Relaxed structures from a DFT study of these cases:
- an O vacancy with added S near the interface of amorphous HfO2 on amorphous In3GaZn2O8
- an O vacancy near the interface of amorphous HfO2 on amorphous In3GaZn2O8

They can include metastable forms and reference structures, such as a clean host or a free molecule. Learned potentials proposed many of the starting structures, and made any amorphous part.

A periodic cell (Ga10Hf40In30O159SZn20, charge +2), relaxed in r2SCAN:
260
Lattice="11 0 0 0 11 0 0 0 26.6804" pbc="T T T"
O 4.344 5.717 0.338
In 1.742 9.252 0.269
O 5.085 10.993 0.521
Ga 0.849 4.085 0.743
O 3.482 8.243 0.747
O 10.531 5.398 0.902
In 9.637 1.828 0.953
Zn 5.088 1.875 1.053
O 0.427 7.782 1.131
O 6.995 5.301 1.444
Zn 6.934 7.399 1.424
O 7.449 9.629 1.478
O 8.882 7.343 1.581
In 9.65 9.398 1.805
O 0.592 2.615 1.902
O 0.744 10.196 1.929
In 1.886 0.949 2.022
O 1.951 5.026 2.019
In 4.882 9.495 1.966
In 3.683 6.485 2.124
Zn 7.247 0.409 2.222
In 8.899 5.276 2.309
O 3.582 2.16 2.372
Ga 0.762 6.46 2.405
O 9.262 0.409 2.494
O 6.403 2.258 2.524
Zn 5.939 4.114 2.497
O 9.148 3.209 2.727
O 5.413 7.6 2.768
O 3.176 10.412 2.959
Zn 3.036 3.766 3.288
O 2.149 7.306 3.335
O 4.594 5.008 3.51
O 5.855 10.693 3.533
O 10.555 5.889 3.666
In 1.611 9.234 3.743
Zn 4.349 0.891 3.752
Zn 7.804 2.369 3.91
In 10.993 3.43 3.918
O 10.333 9.1 3.895
O 0.749 1.306 4.212
O 7.949 5.674 4.194
In 10.04 0.135 4.54
In 5.839 6.619 4.638
In 9.317 7.392 4.677
O 1.875 3.798 4.845
O 7.356 8.112 4.931
O 8.106 0.698 4.966
In 6.72 9.978 5.32
O 3.632 1.438 5.401
O 7.142 3.094 5.593
O 9.845 3.698 5.623
O 3.942 6.931 5.745
Ga 8.151 4.674 5.781
O 1.955 9.227 5.802
In 1.661 1.539 6.132
In 2.667 5.291 6.093
O 6.371 5.476 6.274
O 4.819 9.761 6.371
O 10.849 0.191 6.542
O 10.019 8.095 6.513
Zn 5.53 3.567 6.592
Ga 3.472 8.489 6.579
Ga 4.327 0.494 6.826
In 7.701 1.495 6.965
Zn 0.435 9.324 6.984
O 7.524 10.428 7.197
O 3.837 4.069 7.26
O 8.891 5.484 7.345
O 1.044 5.668 7.293
O 5.631 1.625 7.412
In 10.616 4.113 7.615
O 2.787 0.529 7.815
O 0.949 2.465 7.921
Ga 9.261 7.216 7.879
Zn 6.676 6.114 8.026
O 9.169 2.402 8.071
O 2.99 8.2 8.398
In 10.479 0.725 8.554
O 6.538 4.09 8.603
O 7.673 7.693 8.695
Zn 1.514 6.821 8.765
O 0.619 9.779 8.947
In 7.048 9.774 9.059
In 4.565 4.517 9.183
Zn 2.276 2.23 9.302
O 10.527 7.169 9.267
Zn 5.441 1.425 9.425
In 2.759 10.107 9.407
O 5.438 6.497 9.51
O 4.965 10.501 9.57
O 7.312 1.294 9.717
In 8.12 3.398 9.721
O 9.093 10.181 9.663
O 10.168 4.36 9.762
O 2.894 5.568 9.764
O 4.106 2.658 10.008
Ga 10.379 8.915 10.18
O 10.483 1.288 10.527
In 3.844 7.378 10.548
O 2.277 0.715 10.647
Ga 9.78 5.987 10.713
O 1.579 7.324 10.945
O 7.998 5.349 11.014
In 6.929 7.146 10.986
O 6.693 9.25 11.104
In 8.546 0.647 11.245
O 1.764 3.231 11.312
O 9.143 7.727 11.26
O 3.407 9.263 11.407
In 1.807 5.27 11.492
Ga 5.107 10.132 11.57
In 10.686 3.06 11.679
Zn 0.787 0.357 11.818
O 8.567 2.797 11.756
O 10.981 9.576 11.907
In 3.493 1.916 11.963
O 10.754 5.235 12.197
O 5.179 7.005 12.184
O 5.359 0.888 12.258
Zn 8.011 4.415 12.743
In 1.445 8.274 12.754
O 4.194 3.778 12.926
O 10.823 1.474 13.142
In 9.138 8.762 13.079
O 8.281 10.731 13.072
S 5.85 3.759 13.382
O 2.236 6.108 13.437
O 2.49 0.879 13.542
O 5.16 9.828 13.626
Zn 5.707 7.895 13.792
O 10.719 7.535 13.854
O 7.635 7.625 13.912
O 1.221 3.752 14.154
Ga 2.895 4.479 14.184
Hf 6.177 0.472 14.279
O 9.078 4.608 14.323
Hf 10.97 5.623 14.347
Zn 3.361 10.32 14.35
Zn 9.53 0.68 14.505
O 2.33 8.657 14.572
Hf 1.043 1.693 14.836
O 4.99 1.866 15.257
O 7.878 0.43 15.424
O 4.011 5.172 15.429
O 0.275 10.803 15.374
Zn 8.13 6.685 15.476
O 10.235 2.313 15.623
Hf 3.109 7.1 15.607
O 4.956 7.878 15.619
Hf 5.63 3.866 15.949
O 1.404 5.939 15.883
O 5.623 10.661 16.136
O 9.902 5.925 16.167
O 2.341 2.365 16.254
O 6.808 5.436 16.343
O 2.867 10.715 16.253
O 7.366 2.81 16.383
Hf 9.161 3.842 16.354
Hf 1.169 9.718 16.81
Hf 4.197 1.048 16.972
O 7.616 7.902 17.027
Hf 5.793 8.895 17.183
O 2.478 7.97 17.329
Hf 7.74 0.927 17.359
O 10.709 8.224 17.415
O 4.489 3.339 17.467
O 0.047 4.077 17.545
Hf 0.445 6.291 17.653
O 9.441 10.68 17.69
Hf 1.968 3.295 17.953
O 8.582 4.665 18.143
O 5.899 1.246 18.34
O 9.134 2.075 18.294
Hf 7.037 6.006 18.336
O 5.23 7.395 18.411
Hf 8.962 8.802 18.374
O 4.43 9.952 18.479
O 7.161 10.007 18.489
O 1.177 10.673 18.534
O 3.246 1.804 18.726
O 2.063 5.194 18.689
O 0.785 2.149 19.145
Hf 10.38 0.572 19.309
O 5.925 4.78 19.28
Hf 9.975 3.678 19.435
Hf 3.561 8.186 19.417
Hf 5.183 2.97 19.5
O 10.595 5.864 19.515
O 8.268 7.185 19.505
O 1.455 7.746 19.793
O 9.941 9.48 20.033
Hf 5.845 10.702 20.041
Hf 2.419 0.683 20.193
O 6.784 2.434 20.537
Hf 1.478 5.801 20.65
O 3.588 6.556 20.625
O 9.734 1.975 20.748
O 8.614 4.522 20.682
O 4.472 1.039 20.759
O 2.661 9.733 20.775
O 5.007 9.037 20.887
O 0.411 4.011 21.046
O 0.547 0.199 21.059
O 4.222 3.693 21.143
Hf 9.241 6.341 21.166
Hf 0.644 9.07 21.233
O 7.294 10.626 21.365
O 2.24 1.946 21.775
O 0.058 6.981 21.887
Hf 7.485 3.475 22.02
Hf 0.239 2.177 22.131
O 8 7.618 22.112
Hf 4.369 5.506 22.213
O 6.383 5.194 22.384
O 2.232 5.645 22.53
Hf 3.865 9.137 22.627
Hf 4.126 2.161 22.681
Hf 8.174 9.534 22.689
O 1.929 8.568 22.846
O 10.186 9.389 22.829
O 4.165 0.035 23.134
O 8.829 5.337 23.069
O 6.173 2.365 23.272
O 8.902 2.606 23.305
O 4.768 7.368 23.266
O 4.017 4.067 23.622
O 0.571 0.687 23.749
O 0.431 3.274 23.839
Hf 7.245 6.578 23.816
Hf 1.345 6.86 23.849
O 7.243 8.642 24.281
O 8.594 10.923 24.276
O 3.214 1.85 24.581
Hf 9.713 4.215 24.574
Hf 7.502 1.713 24.712
Hf 10.491 10.248 24.716
O 6.123 0.187 24.929
O 10.922 5.91 24.907
O 3.732 9.193 24.876
O 5.748 5.795 25.007
O 2.798 6.297 25.065
Hf 4.12 0.12 25.278
Hf 1.169 1.891 25.289
O 0.58 8.501 25.257
O 8.04 3.513 25.52
O 8.414 6.258 25.489
Hf 3.866 4.297 25.596
Hf 4.478 7.373 25.613
Hf 7.273 9.884 26.086
O 10.844 0.556 26.231
O 10.598 3.119 26.205
O 9.285 9.148 26.221
O 5.319 3.121 26.309
O 2.172 3.513 26.285
Zn 6.748 4.688 26.324
Hf 10.04 7.126 26.358
O 2.388 0.311 26.518
O 6.035 8.285 26.578
O 7.91 0.96 26.677

A periodic cell (Ga10Hf40In30O159SZn20, charge +2), relaxed in r2SCAN:
260
Lattice="11 0 0 0 11 0 0 0 26.6804" pbc="T T T"
O 4.333 5.742 0.326
In 1.738 9.274 0.277
O 5.102 0.001 0.517
O 3.477 8.261 0.737
Ga 0.838 4.102 0.752
O 10.514 5.41 0.899
In 9.631 1.839 0.964
Zn 5.083 1.884 1.058
O 0.424 7.79 1.133
O 6.981 5.31 1.439
Zn 6.917 7.407 1.434
O 7.44 9.644 1.485
O 8.867 7.348 1.589
In 9.629 9.402 1.81
O 0.578 2.629 1.909
O 0.716 10.209 1.921
In 1.867 0.959 2.03
O 1.936 5.037 2.027
In 4.865 9.498 1.964
In 3.667 6.491 2.118
Zn 7.229 0.411 2.254
In 8.88 5.269 2.305
O 3.569 2.164 2.369
Ga 0.743 6.467 2.415
O 9.242 0.414 2.503
Zn 5.94 4.107 2.489
O 6.383 2.247 2.551
O 9.117 3.199 2.721
O 5.39 7.6 2.773
O 3.151 10.414 2.945
Zn 3.021 3.772 3.289
O 2.135 7.324 3.318
O 4.585 5 3.488
O 5.826 10.679 3.538
Zn 4.335 0.897 3.744
O 10.527 5.877 3.663
In 1.577 9.243 3.726
Zn 7.792 2.358 3.944
In 10.968 3.413 3.922
O 10.3 9.076 3.896
O 0.715 1.267 4.197
O 7.903 5.623 4.198
In 9.996 0.112 4.538
In 5.795 6.571 4.649
In 9.275 7.36 4.671
O 1.856 3.752 4.839
O 7.313 8.067 4.915
O 8.059 0.652 4.982
In 6.675 9.928 5.316
O 3.588 1.385 5.397
O 7.084 3.039 5.63
O 9.774 3.612 5.594
O 3.886 6.855 5.748
Ga 8.086 4.621 5.785
O 1.89 9.18 5.786
In 1.62 1.486 6.111
In 2.633 5.2 6.155
O 6.314 5.433 6.303
O 4.759 9.695 6.34
O 10.802 0.11 6.52
O 9.928 8.025 6.534
Ga 3.407 8.431 6.526
Zn 5.484 3.506 6.645
Ga 4.272 0.426 6.813
In 7.643 1.41 6.993
Zn 0.364 9.238 6.963
O 0.901 5.599 7.179
O 7.457 10.333 7.215
O 3.809 4.001 7.316
O 5.583 1.539 7.406
O 8.828 5.375 7.35
In 10.536 4.014 7.603
O 2.72 0.448 7.791
O 0.881 2.377 7.885
Ga 9.177 7.101 7.879
O 9.119 2.328 8.073
Zn 6.558 5.977 8.104
O 2.902 8.145 8.35
In 10.425 0.649 8.514
O 6.448 4.036 8.697
Zn 1.336 6.658 8.72
O 7.581 7.528 8.707
O 0.557 9.703 8.93
In 6.979 9.569 9.044
Zn 2.151 2.109 9.328
In 4.45 4.364 9.331
O 10.443 7.089 9.267
Zn 5.428 1.258 9.413
In 2.688 10.059 9.376
O 4.914 10.341 9.523
O 2.721 5.47 9.558
O 7.293 1.258 9.689
O 5.372 6.344 9.736
O 9.004 10.041 9.655
In 8.07 3.341 9.763
O 10.048 4.305 9.751
O 4.042 2.436 9.905
Ga 10.333 8.818 10.166
In 3.649 7.311 10.256
O 10.463 1.148 10.499
O 2.335 0.554 10.755
Ga 9.76 5.895 10.784
O 1.554 7.174 10.937
O 1.611 3.056 11.044
In 6.903 6.976 11.131
O 6.533 9.01 11.076
In 8.527 0.546 11.176
O 7.985 5.205 11.224
O 9.094 7.63 11.292
O 3.416 9.048 11.415
In 1.863 5.083 11.501
Ga 5.039 10.033 11.522
In 10.674 2.958 11.683
Zn 0.76 0.271 11.782
O 8.607 2.643 11.769
In 3.533 2.047 11.933
O 10.996 9.47 11.873
O 3.754 4.283 11.963
O 5.416 0.779 12.132
O 10.821 5.17 12.178
O 5.375 6.699 12.63
In 1.585 8.216 12.731
Zn 8.173 4.171 12.931
O 8.151 10.592 12.957
In 9.306 8.71 13.086
O 10.898 1.353 13.16
S 6.03 3.452 13.253
Ga 4.242 5.406 13.301
O 2.536 6.355 13.487
O 5.192 9.768 13.618
O 2.784 1.097 13.651
O 10.862 7.463 13.828
Hf 6.477 0.268 14.036
O 1.192 3.81 13.967
Zn 5.892 7.957 14.006
O 7.791 7.776 14.073
O 5.828 2.241 14.424
O 9.266 4.608 14.401
Hf 0.151 5.536 14.368
Zn 3.415 10.378 14.363
O 2.317 8.746 14.638
Zn 9.793 0.675 14.739
Hf 1.214 1.984 14.717
O 4.354 5.342 15.162
O 8.072 0.328 15.388
O 0.473 10.889 15.377
Zn 8.404 6.791 15.544
Hf 3.122 7.062 15.519
O 10.409 2.384 15.684
O 4.925 8.033 15.698
Hf 5.836 3.982 15.794
O 1.545 5.835 15.964
O 5.735 0.047 16.088
O 10.058 5.976 16.221
O 7.008 5.509 16.272
O 3.062 10.64 16.285
O 2.416 2.251 16.357
O 7.511 2.836 16.351
Hf 9.278 3.887 16.404
Hf 1.286 9.763 16.754
O 7.617 7.981 17.039
O 4.766 3.1 17.133
Hf 4.196 1.02 17.158
Hf 5.804 9.044 17.188
Hf 7.77 0.985 17.296
O 2.451 7.902 17.341
O 10.749 8.314 17.398
O 0.061 4.127 17.625
Hf 0.593 6.438 17.685
O 9.472 10.749 17.68
Hf 1.902 3.335 17.945
O 8.593 4.724 18.175
O 9.186 2.127 18.292
Hf 7.11 6.102 18.264
O 5.99 1.301 18.445
O 5.277 7.6 18.431
Hf 9.005 8.877 18.358
O 7.192 10.078 18.487
O 4.431 10.164 18.462
O 1.269 10.753 18.508
O 2.143 5.186 18.75
O 3.342 2.033 18.822
O 5.809 4.885 18.985
O 0.841 2.183 19.189
Hf 10.429 0.622 19.288
Hf 3.568 8.258 19.432
Hf 5.252 3.072 19.453
Hf 9.968 3.731 19.472
O 10.643 5.923 19.512
O 8.312 7.253 19.493
O 1.465 7.782 19.782
O 9.982 9.546 20.019
Hf 5.913 10.799 20.079
Hf 2.459 0.762 20.197
O 6.807 2.615 20.549
O 3.618 6.658 20.638
O 9.761 2.009 20.749
O 8.615 4.603 20.692
Hf 1.494 5.829 20.656
O 4.51 1.088 20.794
O 2.684 9.785 20.766
O 5.036 9.127 20.872
O 0.595 0.25 21.058
O 4.299 3.777 21.13
O 0.402 4.063 21.074
Hf 9.268 6.41 21.155
Hf 0.672 9.126 21.234
O 7.353 10.735 21.399
O 2.267 2.016 21.781
O 0.078 7.034 21.899
Hf 0.254 2.215 22.142
Hf 7.514 3.578 22.08
O 8.025 7.673 22.114
Hf 4.377 5.563 22.225
O 6.392 5.279 22.379
O 2.249 5.693 22.528
Hf 3.89 9.189 22.624
Hf 4.157 2.219 22.674
Hf 8.204 9.587 22.698
O 1.955 8.616 22.842
O 10.212 9.441 22.825
O 4.172 0.086 23.141
O 8.825 5.366 23.078
O 6.202 2.424 23.281
O 8.941 2.645 23.316
O 4.801 7.428 23.268
O 4.029 4.113 23.617
O 0.588 0.723 23.755
Hf 7.251 6.637 23.824
Hf 1.346 6.91 23.845
O 0.458 3.313 23.852
O 7.263 8.694 24.283
O 8.618 10.963 24.283
O 3.237 1.904 24.591
Hf 9.734 4.246 24.584
Hf 7.525 1.741 24.716
Hf 10.508 10.284 24.728
O 6.136 0.228 24.925
O 10.927 5.951 24.906
O 3.748 9.233 24.872
O 5.754 5.829 25.001
O 2.803 6.332 25.047
Hf 4.13 0.16 25.278
Hf 1.184 1.924 25.297
O 0.589 8.535 25.257
O 8.046 3.548 25.515
O 8.412 6.297 25.493
Hf 3.864 4.316 25.596
Hf 4.478 7.404 25.609
Hf 7.268 9.916 26.097
O 10.856 0.585 26.24
O 10.598 3.135 26.208
O 9.287 9.176 26.229
O 5.315 3.151 26.329
O 2.17 3.546 26.297
Zn 6.745 4.715 26.313
Hf 10.036 7.15 26.365
O 2.396 0.336 26.519
O 6.041 8.301 26.575
O 7.915 0.986 26.676

A periodic cell (Ga10Hf40In30O159SZn20, charge +2), relaxed in r2SCAN:
260
Lattice="11 0 0 0 11 0 0 0 26.6804" pbc="T T T"
O 4.338 5.739 0.337
In 1.74 9.262 0.271
O 5.095 0.005 0.522
O 3.475 8.255 0.747
Ga 0.833 4.095 0.754
O 10.52 5.409 0.908
In 9.628 1.836 0.955
Zn 5.087 1.885 1.058
O 0.425 7.786 1.136
O 6.989 5.307 1.437
Zn 6.925 7.403 1.433
O 7.452 9.644 1.485
O 8.873 7.349 1.599
In 9.641 9.41 1.806
O 0.587 2.621 1.911
O 0.732 10.204 1.923
In 1.879 0.953 2.014
O 1.942 5.035 2.022
In 4.877 9.496 1.959
In 3.672 6.495 2.125
Zn 7.239 0.422 2.222
In 8.886 5.271 2.308
O 3.577 2.158 2.372
Ga 0.75 6.463 2.411
O 9.257 0.421 2.5
O 6.399 2.265 2.528
Zn 5.934 4.118 2.486
O 9.14 3.209 2.725
O 5.401 7.601 2.775
O 3.166 10.413 2.953
Zn 3.024 3.768 3.272
O 2.137 7.312 3.335
O 4.586 5.003 3.502
O 5.843 10.695 3.523
O 10.537 5.883 3.666
In 1.594 9.241 3.729
Zn 4.334 0.888 3.754
Zn 7.804 2.364 3.912
In 10.981 3.412 3.925
O 10.322 9.099 3.894
O 0.746 1.286 4.223
O 7.92 5.641 4.202
In 10.025 0.132 4.545
In 5.825 6.592 4.643
In 9.293 7.381 4.644
O 1.866 3.771 4.829
O 7.336 8.091 4.912
O 8.089 0.691 4.965
In 6.708 9.96 5.294
O 3.645 1.424 5.417
O 7.112 3.067 5.596
O 9.807 3.655 5.616
O 3.921 6.893 5.723
Ga 8.116 4.65 5.794
O 1.925 9.2 5.792
In 1.664 1.509 6.142
In 2.649 5.255 6.085
O 6.334 5.457 6.302
O 4.803 9.731 6.346
O 10.833 0.153 6.541
Zn 5.486 3.506 6.528
O 9.938 8.074 6.501
Ga 3.454 8.46 6.528
Ga 4.33 0.463 6.84
In 7.674 1.468 6.976
Zn 0.387 9.27 6.954
O 3.822 4.002 7.215
O 0.953 5.644 7.168
O 7.529 10.39 7.167
O 8.841 5.418 7.37
O 5.617 1.588 7.463
In 10.597 4.052 7.603
O 2.775 0.486 7.805
Ga 9.147 7.179 7.838
O 0.947 2.413 7.936
O 9.154 2.364 8.078
Zn 6.62 5.999 8.101
O 2.974 8.114 8.347
In 10.455 0.66 8.549
O 6.521 4.024 8.619
Zn 1.367 6.739 8.675
O 7.562 7.634 8.69
O 0.639 9.703 8.911
In 7.048 9.766 9.031
In 4.531 4.375 9.163
O 10.403 7.119 9.198
Zn 2.22 2.135 9.38
In 2.76 10.04 9.35
Zn 5.444 1.326 9.509
O 2.773 5.397 9.541
O 4.938 10.391 9.518
O 9.124 10.084 9.643
O 7.334 1.177 9.686
In 8.125 3.359 9.73
O 10.238 4.29 9.758
O 5.432 6.322 9.768
O 4.101 2.573 10.067
Ga 10.434 8.833 10.168
In 3.675 7.215 10.309
O 10.492 1.219 10.521
O 2.347 0.57 10.688
Ga 9.852 5.938 10.702
O 1.402 7.189 10.745
O 8.081 5.307 10.972
In 7.079 7.153 10.954
O 6.71 9.203 11.057
In 8.553 0.55 11.243
O 1.767 3.053 11.294
O 9.223 7.682 11.33
In 1.8 5.084 11.377
O 3.466 9.023 11.36
Ga 5.112 10.002 11.529
In 10.65 2.993 11.686
Zn 0.82 0.314 11.835
O 8.515 2.729 11.753
O 0.149 9.491 11.869
In 3.527 1.833 12.024
O 5.393 0.751 12.086
O 10.802 5.15 12.178
O 3.257 6.176 12.357
O 5.915 4.333 12.516
In 1.694 8.15 12.559
Zn 7.97 4.348 12.742
O 5.921 7.077 12.71
O 10.839 1.417 13.118
In 9.482 8.744 13.136
O 8.436 10.643 13.06
Ga 4.821 5.752 13.197
O 2.504 0.854 13.585
S 5.399 3.101 13.57
O 0.059 7.38 13.718
O 5.196 9.901 13.665
O 1.112 3.841 14.07
Zn 6.203 8.314 14.152
Hf 6.203 0.557 14.275
O 8.977 4.652 14.345
Zn 3.332 10.265 14.346
Hf 10.981 5.488 14.36
O 8.063 8.057 14.394
O 2.616 8.423 14.381
Zn 9.642 0.567 14.532
Hf 1.054 1.962 14.735
O 4.365 5.485 14.982
O 7.913 0.612 15.341
O 4.938 1.812 15.354
O 0.325 10.783 15.355
O 10.243 2.347 15.6
Zn 8.235 6.671 15.617
Hf 3.252 7.126 15.714
O 5.056 8.042 15.736
O 1.527 5.982 15.789
Hf 5.523 3.952 15.979
O 9.982 5.889 16.171
O 5.804 10.73 16.228
O 2.307 2.131 16.33
O 2.959 10.462 16.266
O 7.273 2.89 16.423
Hf 9.124 3.821 16.366
O 6.787 5.489 16.377
Hf 1.114 9.766 16.848
Hf 4.128 0.894 17.023
O 7.614 7.909 17.175
Hf 7.689 0.965 17.31
Hf 5.843 8.968 17.317
O 4.272 3.662 17.45
O 2.445 7.948 17.402
O 10.717 8.239 17.428
O 0.104 4.101 17.519
Hf 0.538 6.308 17.6
O 9.443 10.713 17.663
Hf 2.025 3.321 17.905
O 8.616 4.732 18.132
O 9.139 2.139 18.221
O 5.86 1.352 18.319
Hf 7.073 6.046 18.374
Hf 8.996 8.844 18.418
O 5.201 7.457 18.485
O 4.428 10.079 18.51
O 1.188 10.763 18.536
O 7.199 10.109 18.592
O 3.301 1.863 18.733
O 2.075 5.237 18.702
O 0.829 2.221 19.172
Hf 10.378 0.643 19.282
O 5.946 4.804 19.289
Hf 10.015 3.743 19.409
Hf 5.143 3.035 19.489
O 10.627 5.915 19.487
Hf 3.544 8.266 19.456
O 8.298 7.225 19.561
O 1.46 7.822 19.853
O 9.952 9.568 20.05
Hf 5.879 10.847 20.113
Hf 2.405 0.777 20.219
O 6.73 2.415 20.538
Hf 1.483 5.856 20.644
O 9.712 2.037 20.703
O 8.603 4.549 20.65
O 3.593 6.639 20.653
O 4.437 1.117 20.797
O 2.65 9.824 20.806
O 5.017 9.155 20.906
O 0.528 0.278 21.061
O 4.209 3.752 21.144
O 0.366 4.08 21.076
Hf 9.267 6.35 21.178
Hf 0.647 9.141 21.267
O 7.287 10.706 21.467
O 2.214 2.022 21.809
O 0.064 7.022 21.904
Hf 7.49 3.485 21.988
Hf 0.197 2.229 22.134
O 8.024 7.631 22.134
Hf 4.372 5.557 22.223
O 6.387 5.208 22.38
O 2.235 5.677 22.528
Hf 3.872 9.191 22.641
Hf 4.113 2.218 22.697
Hf 8.176 9.545 22.719
O 10.191 9.421 22.847
O 1.939 8.609 22.864
O 8.834 5.341 23.063
O 4.148 0.09 23.153
O 6.176 2.4 23.27
O 8.916 2.619 23.277
O 4.782 7.41 23.268
O 4.02 4.114 23.63
O 0.555 0.72 23.755
Hf 7.253 6.584 23.816
Hf 1.343 6.889 23.843
O 0.426 3.308 23.852
O 7.246 8.649 24.304
O 8.598 10.934 24.299
O 3.213 1.901 24.604
Hf 9.709 4.245 24.581
Hf 7.505 1.725 24.694
Hf 10.496 10.273 24.733
O 6.124 0.209 24.926
O 10.926 5.935 24.913
O 3.749 9.229 24.883
O 5.751 5.821 25.009
O 2.801 6.328 25.06
Hf 4.12 0.158 25.287
Hf 1.161 1.922 25.289
O 0.579 8.522 25.265
O 8.029 3.524 25.499
O 8.425 6.251 25.487
Hf 3.85 4.32 25.604
Hf 4.482 7.397 25.61
Hf 7.267 9.906 26.096
O 10.848 0.579 26.245
O 10.583 3.135 26.212
O 9.283 9.16 26.233
O 5.302 3.148 26.327
O 2.156 3.542 26.293
Zn 6.738 4.692 26.316
Hf 10.04 7.14 26.364
O 2.388 0.327 26.523
O 6.027 8.306 26.599
O 7.903 0.981 26.676
